Relaxed surfaces of Sr3Ta4O13 (P21)

Miller indices refer to the conventional cell with roughly a = 7.8 Å, b = 5.6 Å, c = 24.8 Å, beta = 94.5°. A slab's termination, or an adsorbate's site, needn't be the most stable one. Unless it was free, the lattice is the bulk crystal's, which may come from another functional.

A (11-2) slab (156 O, 36 Sr and 48 Ta atoms), relaxed in r2SCAN+rVV10 with the first 110 atoms held:
240
Lattice="9.6297 0 0 1.4512 25.8805 0 0 0 29.6926" pbc="T T F"
Sr 1.649 15.222 11.932
O 6.995 3.728 12.044
O 4.109 15.187 12.104
O 2.178 3.047 12.288
Ta 1.168 4.697 12.339
O 8.929 14.879 12.283
O 5.398 17.858 12.289
O 2.865 19.264 12.345
O 6.462 24.796 12.329
O 2.506 0.37 12.439
Ta 9.487 10.873 12.413
O 10.286 17.52 12.379
Ta 9.427 21.963 12.41
Sr 11.037 25.789 12.39
O 7.131 0.858 12.541
O 0.455 6.608 12.51
O 2.892 8.006 12.451
O 6.46 13.629 12.457
Sr 7.841 17.801 12.54
O 5.095 6.276 12.889
O 4.059 23.469 13.029
O 9.027 23.939 13.021
Sr 7.658 6.076 13.12
Ta 4.645 19.208 13.249
Ta 6.175 2.476 13.264
Ta 4.737 8.237 13.272
O 1.612 11.137 13.305
O 4.005 12.614 13.339
O 1.549 22.257 13.297
O 8.636 12.26 13.418
Sr 6.265 11.321 13.497
Sr 6.188 22.218 13.552
Ta 7.908 14.288 13.669
Ta 7.777 25.276 13.695
O 9.543 4.304 13.811
O 2.532 5.314 13.816
O 4.123 9.987 13.804
O 4.748 3.613 14.025
O 6.528 8.513 14.011
O 8.584 21.394 14.036
O 9.089 9.609 14.065
O 7.105 15.924 14.063
O 6.39 19.741 14.068
O 3.929 21.056 14.228
O 2.154 15.641 14.283
O 5.294 0.989 14.353
Sr 4.657 15.719 14.449
O 0.313 1.481 14.462
Sr 2.881 1.781 14.541
Ta 4.273 5.419 14.515
Sr 1.443 7.739 14.623
Ta 3.055 11.564 14.602
Sr 1.581 18.143 14.579
Ta 2.987 22.657 14.607
O 7.389 2.808 14.661
O 4.065 18.165 14.681
O 8.808 18.537 14.736
O 1.992 24.517 14.795
O 4.005 7.399 14.945
O 6.98 24.131 15.028
O 9.271 14.411 15.122
O 9.17 25.701 15.113
O 6.711 13.26 15.216
O 6.243 5.644 15.345
O 8.631 7.059 15.306
Ta 9.335 3.175 15.369
Ta 7.871 8.938 15.427
Ta 7.834 19.948 15.432
O 2.021 12.936 15.454
Sr 9.434 11.858 15.719
Sr 9.363 23.088 15.67
O 2.052 10.188 15.843
O 7.046 10.648 15.8
Ta 1.423 14.96 15.84
O 4.4 23.345 15.812
Ta 9.525 0.106 15.896
O 4.463 11.731 15.979
O 1.448 3.432 16.077
O 6.669 21.687 16.06
O 1.945 22.081 16.104
Sr 7.99 16.63 16.276
O 3.707 5.136 16.388
O 10.45 16.595 16.448
O 8.519 4.455 16.632
O 5.641 16.287 16.627
O 2.11 19.266 16.634
O 1.722 0.324 16.673
Sr 6.297 1.316 16.734
Ta 7.51 6.105 16.683
O 6.998 18.928 16.723
O 9.207 20.672 16.689
O 8.847 1.778 16.783
O 9.234 9.413 16.795
Ta 6.199 12.281 16.757
O 3.171 15.037 16.801
Ta 6.138 23.371 16.754
O 3.843 2.266 16.885
O 6.797 8.016 16.854
Sr 4.553 19.209 16.884
O 1.807 7.684 17.233
O 10.4 24.876 17.373
O 5.739 25.347 17.365
Sr 4.369 7.484 17.464
Ta 2.887 3.884 17.608
Ta 1.449 9.645 17.616
O 7.954 12.545 17.649
Ta 1.356 20.616 17.593
O 7.89 23.665 17.641
O 10.346 14.022 17.683
O 5.347 13.668 17.762
O 8.31 17.584 7.388
O 2.445 14.432 7.788
O 0.238 2.596 7.958
O 1.723 25.572 8.101
O 9.669 12.723 8.18
Sr 1.048 16.355 8.263
O 9.226 23.423 8.381
O 8.271 5.22 8.579
O 2.217 22.631 8.737
Sr 1.261 4.466 8.84
Sr 9.744 10.439 8.751
Sr 9.995 21.115 8.775
O 2.245 11.367 8.904
Ta 1.681 13.231 8.936
Ta 7.882 18.422 8.908
O 7.127 20.281 8.991
Ta 9.472 1.234 9.097
O 6.853 8.392 9.106
O 7.388 11.085 9.196
Ta 10.73 24.035 9.192
Ta 8.035 6.923 9.326
O 9.765 7.485 9.548
O 7.704 2.22 9.588
O 3.133 3.13 9.56
O 5.863 4.45 9.572
O 9.554 18.497 9.663
O 2.832 8.038 9.792
O 10.286 14.676 9.815
O 2.13 19.961 9.814
Sr 8.106 13.58 10.029
O 5.573 14.288 9.961
O 7.002 17.301 10.023
O 3.667 0.168 10.159
Ta 7.485 3.992 10.168
O 2.365 17.177 10.205
O 5.282 22.999 10.216
O 9.931 25.643 10.218
Sr 6.137 0.275 10.347
Sr 4.725 16.6 10.268
Ta 6.283 21.469 10.326
O 1.089 1.454 10.439
Ta 6.478 10.056 10.364
Sr 4.585 6.315 10.451
O 2.955 13.194 10.698
O 7.354 6.25 10.849
O 10.162 22.763 10.795
O 2.822 24.371 10.784
Ta 3.074 1.925 10.894
O 2.205 5.654 10.916
O 9.767 11.884 10.91
O 9.484 4.285 10.962
Sr 2.96 10.654 11.046
O 5.308 11.42 11.007
Ta 1.593 7.63 11.077
Ta 1.535 18.654 11.06
Sr 2.908 21.851 11.071
O 5.297 8.674 11.449
O 0.739 9.339 11.386
Ta 4.714 13.57 11.406
O 5.244 20.563 11.53
O 7.593 21.993 11.458
Ta 4.501 24.732 11.528
O 4.807 2.095 11.738
O 7.705 10.112 11.75
O 9.782 20.218 11.768
Sr 3.04 12.668 17.766
Ta 3.052 0.765 17.929
Sr 2.908 23.523 17.913
Ta 4.596 15.652 17.967
O 0.95 11.409 18.145
O 6.262 5.658 18.174
O 8.806 6.714 18.229
O 1.4 4.999 18.37
O 3.124 21.056 18.439
O 5.376 22.778 18.383
O 3.173 9.757 18.498
O 5.605 11.005 18.455
O 10.225 22.475 18.505
O 3.893 17.295 18.575
Sr 1.416 17.475 18.59
O 2.053 2.39 18.662
Ta 0.95 6.859 18.679
O 8.668 16.941 18.72
O 6.676 2.815 18.824
Sr 9.217 3.086 18.882
Sr 7.889 20.993 18.86
O 4.025 4.243 19.044
Sr 7.805 9.299 19.018
Ta 9.452 12.853 19.029
O 10.225 19.669 18.968
O 7.028 0.125 19.104
Ta 9.221 24.061 19.069
O 0.651 8.696 19.257
O 3.534 25.493 19.251
O 5.243 8.199 19.51
O 3.475 14.628 19.528
O 5.979 15.747 19.462
O 5.781 19.886 19.541
O 4.253 1.055 19.591
Ta 6.209 4.459 19.769
O 2.618 6.801 19.912
O 8.548 11.49 19.901
Ta 4.641 10.194 19.983
Ta 7.751 16.031 19.985
Ta 4.246 20.869 20.014
O 8.386 14.236 20.076
Sr 6.482 12.697 20.196
O 8.06 23.21 20.2
Ta 5.991 1.294 20.259
O 7.902 4.721 20.28
O 10.642 24.625 20.374
O 3.941 11.95 20.535
O 1.154 13.16 20.467
Ta 4.182 7.314 20.757
Sr 5.072 17.813 20.809
Sr 5.783 24.235 20.757
Ta 2.449 25.793 20.786
O 0.661 1.722 20.854
Sr 3.045 2.838 20.877
O 6.187 10.324 20.891
Ta 2.92 13.554 20.922
O 3.479 19.529 20.969
O 5.542 3.043 21.075
O 5.235 5.836 21.13
O 4.487 22.298 21.098
O 7.428 17.041 21.435
O 3.831 8.99 21.499
O 5.873 0.214 21.666
O 3.703 25.403 21.999
O 3.275 14.378 22.431

A (100) slab (104 O, 24 Sr and 32 Ta atoms), relaxed in r2SCAN+rVV10 with the first 74 atoms held:
160
Lattice="5.6273 0 0 0 24.6986 0 0 0 30.8184" pbc="T T F"
O 0.087 17.804 12.047
Sr 2.643 17.43 12.086
O 2.304 14.922 12.283
O 3.853 10.845 12.417
Sr 5.419 13.554 12.414
O 3.817 5.287 12.691
O 4.246 8.019 12.723
Ta 5.372 9.873 12.66
O 0.928 11.313 12.683
Ta 2.625 7.022 12.92
O 4.404 2.499 13.056
Ta 5.412 4.26 13.126
O 1.381 8.445 13.072
O 4.842 24.306 13.11
O 0.983 5.779 13.159
O 4.097 21.732 13.449
Ta 3.07 23.503 13.447
Ta 0.256 1.196 13.478
O 1.283 2.967 13.476
O 2.028 0.392 13.815
O 3.797 18.92 13.765
Ta 2.598 20.439 13.798
O 4.194 16.254 13.852
O 1.591 22.2 13.868
Ta 5.439 17.676 14.004
O 3.741 13.386 14.242
O 1.432 16.679 14.202
O 1.003 19.412 14.234
Ta 2.559 14.826 14.264
Sr 2.605 11.145 14.511
O 1.04 13.854 14.508
O 5.118 9.777 14.642
Sr 5.457 7.268 14.839
O 2.901 6.895 14.877
O 4.998 4.448 15.071
O 5.476 1.318 15.329
Sr 3.04 2.413 15.252
O 3.569 23.534 15.489
O 2.977 20.564 15.746
Sr 5.434 21.483 15.656
Sr 2.641 17.916 15.963
O 5.168 17.857 15.963
O 2.914 15.311 16.168
O 0.982 11.509 16.332
Sr 5.109 13.562 16.31
O 1.352 8.678 16.42
Ta 5.379 10.156 16.585
O 3.919 11.292 16.643
O 0.985 6.053 16.749
Ta 2.619 7.314 16.788
O 4.224 8.364 16.823
O 1.287 3.243 16.902
O 2.009 0.642 16.958
Ta 5.404 4.566 16.982
O 3.819 5.658 17.294
O 1.595 22.476 17.318
Ta 3.117 23.795 17.295
Ta 0.303 1.528 17.419
O 4.409 2.847 17.396
O 1.005 19.665 17.42
Ta 2.591 20.757 17.732
O 4.1 22.08 17.812
O 4.822 24.681 17.756
O 1.411 16.959 17.891
Ta 5.433 18.009 17.926
O 3.799 19.27 17.965
O 1.105 14.031 18.071
Ta 2.565 15.167 18.129
O 4.166 16.645 18.294
Sr 2.295 11.761 18.404
O 3.795 13.814 18.382
O 0.1 10.012 18.546
Sr 5.455 7.407 18.751
O 2.354 7.466 18.751
O 3.755 22.798 7.802
O 2.958 19.795 8.035
Sr 2.752 17.211 8.106
Sr 5.264 20.745 8.112
O 5.189 17.35 8.193
O 0.874 10.781 8.313
O 3.018 14.671 8.397
O 1.233 7.944 8.625
Sr 4.999 12.985 8.554
O 1.239 5.269 8.672
O 4.096 7.792 8.695
O 3.923 10.626 8.833
Ta 5.351 9.497 8.866
O 1.259 2.564 9.027
Ta 2.557 6.71 9.029
O 1.724 24.55 9.077
O 4.01 5.138 9.225
Ta 5.558 3.956 9.301
Ta 3.07 23.109 9.42
O 4.473 2.343 9.507
O 1.54 21.821 9.5
Ta 0.322 0.898 9.742
O 0.884 19.127 9.739
Ta 2.555 20.058 9.86
O 1.476 16.362 10.047
O 4.642 24.276 9.972
Ta 5.421 17.36 10.053
O 4.038 21.472 10.105
O 1.081 13.402 10.184
Ta 2.581 14.58 10.23
O 3.74 18.578 10.228
Sr 2.282 11.231 10.52
O 4.205 15.96 10.517
O 3.782 13.148 10.569
O 0.1 9.364 10.72
O 2.386 6.828 10.883
Sr 5.388 6.823 10.875
O 0.281 4.23 11.112
Sr 2.695 2.97 11.209
O 0.851 1.235 11.464
O 2.612 23.426 11.64
Sr 0.261 22.12 11.697
O 2.185 20.267 11.912
O 0.165 4.76 18.91
Sr 2.61 4.003 19.021
O 0.764 1.698 19.21
O 2.529 23.992 19.335
Sr 0.148 22.961 19.523
O 2.164 20.787 19.7
O 0.081 18.429 19.915
Sr 2.701 18.084 19.965
O 2.285 15.587 20.111
O 4.029 11.679 20.213
Sr 5.431 13.89 20.315
O 3.782 5.906 20.418
O 4.256 8.665 20.509
Ta 5.414 10.453 20.587
O 1.095 11.856 20.576
O 4.394 3.116 20.742
Ta 2.634 7.652 20.828
O 4.76 0.193 20.863
O 1.341 9.074 20.923
Ta 5.368 4.943 20.996
O 0.936 6.436 20.97
Ta 3.01 24.15 21.088
Ta 0.214 1.866 21.292
O 1.278 3.549 21.274
O 4.013 22.409 21.326
Ta 2.546 21.074 21.507
O 1.628 22.794 21.712
O 2.031 0.936 21.762
Ta 5.496 18.406 21.766
O 3.905 19.73 21.778
O 4.127 17.088 21.922
Ta 2.54 15.508 21.976
O 3.834 14.219 22.134
Sr 2.836 11.896 22.233
O 1.334 17.281 22.167
O 1.084 19.984 22.168
O 4.983 10.402 22.433
O 1.205 14.416 22.461
O 2.93 7.54 22.646
Sr 5.354 7.898 22.702
Sr 3.187 3.245 22.846
O 4.891 5.049 22.774
O 5.218 1.9 22.989

A (212) slab (208 O, 48 Sr and 64 Ta atoms), relaxed in r2SCAN+rVV10 with the first 122 atoms held:
320
Lattice="13.7016 0 0 -5.5824 25.8992 0 0 0 27.6762" pbc="T T F"
O 0.946 4.17 11.596
O 2.903 0.097 11.681
Ta -0.78 22.87 11.748
Ta 6.055 22.884 11.714
O 10.259 10.351 11.759
Sr 1.703 13.352 11.843
O 9.476 15.903 11.758
O 6.926 17.277 11.801
O 4.998 21.273 11.815
O 8.055 4.057 11.942
Sr 8.312 13.004 11.935
O 7.029 24.651 11.932
O 2.766 15.701 12.026
O -1.676 21.182 12.049
Ta -0.257 2.628 12.077
Ta 6.66 2.609 12.084
O 1.361 6.978 12.053
Sr -4.213 23.711 12.052
Sr -0.891 8.641 12.202
Ta 2.558 8.703 12.218
Ta 9.388 8.727 12.204
O 3.746 10.182 12.164
Sr 5.96 8.805 12.26
Sr 5.122 15.221 12.444
Sr 0.294 19.645 12.405
Ta -3.104 19.73 12.44
Ta 3.735 19.755 12.421
Sr 3.309 3.611 12.468
O 10.721 13.137 12.535
Sr 7.148 19.81 12.46
O 5.05 1.578 12.576
Sr 10.504 4.748 12.588
O 8.619 6.795 12.606
Sr 2.293 24.699 12.626
O 3.972 12.972 12.733
Sr -1.996 15.46 12.689
O 4.709 23.912 12.796
Ta 0.286 5.585 12.894
Ta 7.107 5.596 12.867
O 6.236 11.258 12.854
O 9.199 18.513 12.914
Ta 8.323 16.531 13.017
O 0.674 22.415 13.04
Ta -1.107 25.69 13.044
O 5.737 4.141 13.08
Ta 1.482 16.552 13.051
O 2.484 18.45 13.059
Ta 5.732 25.654 13.101
O 12.346 1.387 13.153
O -1.118 11.077 13.158
O 0.389 15.071 13.181
O -1.871 23.794 13.161
O 1.172 9.441 13.32
O 7.43 14.924 13.321
O -4.293 21.24 13.331
O -0.849 4.023 13.449
O 1.314 2.134 13.457
O 8.124 9.37 13.488
O 6.875 22.276 13.471
O 10.732 8.25 13.586
O 3.432 7.907 13.802
O 5.076 19.306 13.816
O 9.611 0.393 13.874
O 6.035 6.86 13.866
O 2.962 21.056 13.886
O 7.413 2.126 13.987
O 1.391 12.298 14.022
O -0.642 6.768 14.102
O 1.711 5.202 14.178
O 8.491 12.119 14.219
O 0.006 17.73 14.152
O -2.224 19.456 14.193
O 0.286 25.314 14.279
O 3.175 0.195 14.473
O 9.654 16.316 14.494
O 10.025 3.174 14.647
O 7.909 5.06 14.607
Ta 0.278 10.929 14.58
Ta 7.149 10.953 14.607
O 7.148 17.55 14.587
O -4.695 23.77 14.632
O 6.4 25 14.732
O 5.636 9.355 14.81
O 4.854 14.906 14.809
Ta 1.432 21.888 14.765
Ta 8.299 21.874 14.799
Sr 10.782 12.356 14.894
O 2.304 16.281 14.851
O 0.376 20.276 14.866
O 3.433 3.061 14.993
Sr 3.69 12.008 14.986
O 2.407 23.655 14.983
Ta 2.037 1.613 15.135
Ta 8.823 1.632 15.128
O 10.44 5.982 15.104
O -1.856 14.705 15.077
O 7.403 20.186 15.1
Sr 4.866 22.714 15.103
O -0.876 9.185 15.214
Sr 8.188 7.645 15.253
Ta 4.766 7.73 15.255
Ta 11.637 7.707 15.269
Sr 1.337 7.809 15.311
Sr 12.388 2.615 15.519
Sr 0.5 14.225 15.495
Sr 9.373 18.649 15.456
Ta 5.975 18.734 15.491
Ta -0.887 18.759 15.472
Sr 2.526 18.814 15.511
O 0.427 0.582 15.626
Sr 5.882 3.752 15.639
O 6.099 12.141 15.586
O 3.996 5.799 15.657
Sr 7.083 14.463 15.739
Sr -2.329 23.703 15.677
O -0.651 11.975 15.784
O 0.087 22.916 15.847
Ta 2.485 4.6 15.918
Ta 9.365 4.588 15.944
O 1.614 10.262 15.905
O 4.577 17.517 15.965
Ta 7.972 24.693 16.095
O 10.311 13.229 7.207
Sr 10.397 9.207 7.385
O 3.988 13.023 7.645
O -1.013 9.892 7.76
O -1.541 23.054 7.917
O 2.964 4.062 8.044
O 8.232 8.346 7.988
O 11.074 7.152 8.051
O 6.871 21.372 8.079
O 11.88 2.163 8.318
O 1.648 10.785 8.283
O 9.206 19.603 8.256
O 8.441 10.913 8.408
O 1.109 1.284 8.51
O 4.972 18.098 8.501
O 2.662 22.403 8.527
O 4.384 25.517 8.502
Ta 2.556 12.477 8.6
Ta 9.464 12.544 8.621
O 2.513 19.675 8.615
O 5.543 5.141 8.684
O 3.32 7.096 8.702
O -1.982 18.225 8.735
O -4.158 22.276 8.739
O 7.499 0.637 8.833
Sr 6.075 14.393 8.752
O 0.453 16.652 8.82
O -2.109 25.577 8.824
Sr -0.931 14.293 8.918
Sr 4.886 20.405 8.902
Sr -2.238 20.555 8.852
Ta -2.961 23.739 8.863
O 12.601 4.938 9.002
O 5.804 8.154 9.01
O 7.396 16.573 8.956
Ta 7.312 9.392 9.139
O 1.436 13.82 9.077
Ta 3.759 23.856 9.096
Sr 0.211 24.814 9.072
Ta 4.216 3.743 9.247
Sr 3.702 9.513 9.185
Ta 0.119 9.626 9.152
Ta 8.188 20.807 9.181
Ta 11.346 3.522 9.334
Sr 12.663 0.088 9.359
O 9.447 2.695 9.449
O 8.333 13.725 9.402
Sr 1.351 5.674 9.465
O -0.36 7.788 9.524
Sr 7.82 4.751 9.564
Sr 2.789 17.187 9.614
Ta 1.532 20.868 9.553
Ta 4.781 6.648 9.725
Ta 11.595 6.622 9.696
Sr 9.569 17.536 9.692
Ta 2.172 0.747 9.849
O 10.851 12.29 9.836
Ta 6.101 17.512 9.846
O 0.061 19.724 9.812
O -4.413 24.839 9.769
Ta 8.96 0.909 9.898
O 10.226 5.19 9.937
Ta -0.747 17.512 9.91
O 5.254 23.167 9.905
O 7.004 19.383 10.017
O 5.821 10.574 10.07
O 4.954 15.986 10.127
O 3.331 2.332 10.2
O 3.35 12.033 10.23
O 0.328 22.456 10.2
O -1.768 15.99 10.296
O 6.008 3.053 10.373
O 2.677 24.528 10.354
O 3.679 5.047 10.507
O 1.706 9.225 10.516
O -0.817 10.477 10.479
O -2.27 23.245 10.526
O 10.626 7.847 10.825
O 7.998 8.902 10.775
O -3.988 20.184 10.803
O 5.971 13.299 10.942
O 7.563 22.069 10.89
O 0.471 1.355 10.973
O 11.847 3.068 11.077
O 4.03 7.769 11.148
O -0.637 13.167 11.124
O 4.438 18.686 11.095
O 10.44 0.335 11.19
O 6.351 6.218 11.158
O 2.342 20.629 11.216
O 7.827 1.185 11.492
Ta 4.935 11.888 11.542
O 0.653 17.402 11.478
O -1.151 6.045 11.568
Ta -1.925 11.93 11.578
O -1.914 18.479 11.616
O -0.043 24.769 11.63
Ta -3.142 15.581 16.045
Ta 3.71 15.6 16.036
Ta 0.965 24.727 15.98
O -3.979 21.405 16.086
O 7.761 0.353 16.212
O 7.871 9.982 16.176
O -2.147 17.468 16.19
O 1.192 3.077 16.254
O 9.528 14.071 16.35
O 7.226 22.831 16.28
O 10.237 8.473 16.362
O 2.819 14.027 16.447
O 4.685 20.214 16.384
O 8.261 2.981 16.525
O 3.6 8.429 16.534
O 10.421 1.062 16.589
O 2.196 21.331 16.627
O 6.109 7.09 16.695
O 0.521 18.052 16.837
O 1.316 5.711 16.856
O -1.2 6.986 16.891
O -1.567 20.021 16.917
O 2.719 0.873 17.038
O -0.529 25.321 17.041
O 5.02 2.193 17.121
O 10.877 4.001 17.076
O 10.471 11.35 17.118
O 8.915 16.566 17.098
O 8.605 5.625 17.335
O 6.827 18.483 17.28
O -4.233 24.402 17.276
O 3.756 11.389 17.37
O 5.264 15.396 17.417
O 4.448 22.867 17.482
Ta 9.352 9.97 17.699
O 6.783 25.07 17.655
O 3.476 4.282 17.771
Ta 2.543 9.956 17.787
O 1.721 24.231 17.837
O 1.214 8.27 17.893
Sr -0.903 10.157 17.879
Sr 5.95 10.412 17.905
O -2.248 15.397 17.871
O 2.772 16.603 17.93
O 9.437 19.203 17.947
Ta 3.736 20.829 17.917
Ta -3.124 20.897 17.924
O 0.358 13.862 17.987
O -2.197 22.653 17.981
Ta 11.232 0.659 18.172
O 12.588 1.966 18.233
Ta 7.003 6.551 18.249
Ta 4.011 0.559 18.304
O 8.125 8.046 18.344
O 2.807 19.203 18.294
Sr 0.08 21.395 18.262
O 6.311 4.41 18.424
O 7.363 13.785 18.45
Sr 7.882 1.652 18.494
Ta 0.198 6.695 18.48
Ta 8.371 17.628 18.473
Ta 1.283 17.768 18.488
Sr 4.867 17.91 18.539
Ta 4.835 3.212 18.628
Ta 3.286 23.741 18.61
Sr 3.528 6.899 18.652
Sr 10.584 7.072 18.692
O 1.345 11.013 18.719
O 8.223 11.022 18.72
Sr 2.652 13.124 18.696
Sr 9.669 13.09 18.659
Sr 6.862 22.517 18.714
Sr 1.242 3.411 18.757
Ta 11.283 3.723 18.874
O -0.837 4.733 18.855
O 10.623 9.412 18.922
Ta -0.859 14.782 18.946
O -4.51 21.96 18.86
O 3.775 9.279 19.001
Ta 6.07 14.906 19.017
Sr -1.996 18.101 19.018
O 5.188 20.594 19.027
Ta -3.73 23.781 18.964
O 4.312 25.251 19.134
O 5.64 1.442 19.319
O 10.283 1.996 19.291
O 3.296 2.172 19.339
O 0.09 16.448 19.386
O 6.802 16.667 19.443
O 0.452 19.143 19.376
O -2.211 20.405 19.438
O 2.819 22.151 19.429
O -2.319 25.076 19.381
O 1.52 5.858 19.502
O 5.807 6.81 19.56
O -0.928 7.549 19.593
O 10.165 4.824 19.71
O 9.562 17.223 19.766
O 4.721 14.114 19.923
O -5.183 24.222 19.909
O -1.752 13.675 20.038
